Relaxed crystal structures

TiBe2Ga (Fm-3m), relaxed in r2SCAN:
{"group": "Fm-3m", "cell": {"a": 5.738}, "sites": [["Be", "8c", 0.25, 0.25, 0.25], ["Ti", "4a", 0, 0, 0], ["Ga", "4b", 0.5, 0.5, 0.5]]}

Ti2CoGa (Fm-3m), relaxed in r2SCAN:
{"group": "Fm-3m", "cell": {"a": 6.15}, "sites": [["Ti", "8c", 0.25, 0.25, 0.25], ["Co", "4a", 0, 0, 0], ["Ga", "4b", 0.5, 0.5, 0.5]]}
